Relaxed crystal structures

TbSbO4 (P-1), relaxed in HSE06:
{"group": "P-1", "cell": {"a": 5.359, "b": 7.497, "c": 7.602, "alpha": 80.68, "beta": 87.99, "gamma": 89.64}, "sites": [["Tb", "2i", 0.2122, 0.3942, 0.3411], ["Tb", "2i", 0.2656, 0.8893, 0.3665], ["Sb", "2i", 0.2394, 0.3033, 0.8363], ["Sb", "2i", 0.2753, 0.8062, 0.8361], ["O", "2i", 0.0114, 0.879, 0.6695], ["O", "2i", 0.0406, 0.3261, 0.6165], ["O", "2i", 0.085, 0.8053, 0.0616], ["O", "2i", 0.136, 0.5592, 0.8311], ["O", "2i", 0.3829, 0.0582, 0.8277], ["O", "2i", 0.4038, 0.3017, 0.0653], ["O", "2i", 0.4707, 0.625, 0.3141], ["O", "2i", 0.4917, 0.824, 0.6144]]}

GeMoO4 (I41md), relaxed in HSE06:
{"group": "I4_1md", "cell": {"a": 6.379, "c": 6.076}, "sites": [["Ge", "4a", 0, 0, 0], ["Mo", "4a", 0, 0, 0.4982], ["O", "8b", 0, 0.3044, 0.0158], ["O", "8b", 0, 0.3061, 0.4869]]}

GeMoO4 (C2/m), relaxed in HSE06:
{"group": "C2/m", "cell": {"a": 9.219, "b": 5.68, "c": 4.624, "beta": 91.48}, "sites": [["Mo", "4g", 0, 0.7205, 0], ["Ge", "4i", 0.2368, 0, 0.5106], ["O", "8j", 0.1532, 0.2578, 0.3093], ["O", "4i", 0.3809, 0, 0.222], ["O", "4i", 0.0981, 0, 0.7942]]}

TbTaO4 (P2/c), relaxed in HSE06:
{"group": "P2/c", "cell": {"a": 5.131, "b": 5.48, "c": 5.315, "beta": 96.66}, "sites": [["Tb", "2e", 0, 0.2331, 0.25], ["Ta", "2f", 0.5, 0.6919, 0.25], ["O", "4g", 0.2514, 0.0873, 0.6025], ["O", "4g", 0.2706, 0.4364, -0.0056]]}

ThTiO4 (I41/amd), relaxed in HSE06:
{"group": "I4_1/amd", "origin": 2, "cell": {"a": 7.307, "c": 6.647}, "sites": [["Th", "4a", 0, 0.75, 0.125], ["Ti", "4b", 0, 0.25, 0.375], ["O", "16h", 0, 0.0677, 0.1915]]}

ThTiO4 (I41/a), relaxed in HSE06:
{"group": "I4_1/a", "origin": 2, "cell": {"a": 5.225, "c": 11.413}, "sites": [["Th", "4a", 0, 0.25, 0.125], ["Ti", "4b", 0, 0.25, 0.625], ["O", "16f", 0.1582, 0.0062, 0.293]]}
